Relaxed structures: RbKCuBr4

In RbKCuBr4, every K atom was replaced by Na or Cs. Each began in the structure of RbKCuBr4, and the atoms and the lattice relaxed within its symmetry.

RbKCuBr4 (I-4m2), spin-polarized, unstable to distortion according to a learned potential, relaxed in r2SCAN:
{"group": "I-4m2", "cell": {"a": 7.988, "c": 8.296}, "sites": [["Br", "8g", 0.2143, 0.2143, 0], ["Cu", "2a", 0, 0, 0], ["K", "2b", 0, 0, 0.5], ["Rb", "2d", 0, 0.5, 0.75]]}

RbNaCuBr4 (I-4m2), spin-polarized, unstable to distortion according to a learned potential, relaxed in r2SCAN:
{"group": "I-4m2", "cell": {"a": 7.537, "c": 8.984}, "sites": [["Br", "8g", 0.2278, 0.2278, 0], ["Cu", "2a", 0, 0, 0], ["Na", "2b", 0, 0, 0.5], ["Rb", "2d", 0, 0.5, 0.75]]}

RbCsCuBr4 (I-4m2), spin-polarized, unstable to distortion according to a learned potential, relaxed in r2SCAN:
{"group": "I-4m2", "cell": {"a": 8.46, "c": 7.673}, "sites": [["Br", "8g", 0.2016, 0.2016, 0], ["Cs", "2b", 0, 0, 0.5], ["Cu", "2a", 0, 0, 0], ["Rb", "2d", 0, 0.5, 0.75]]}
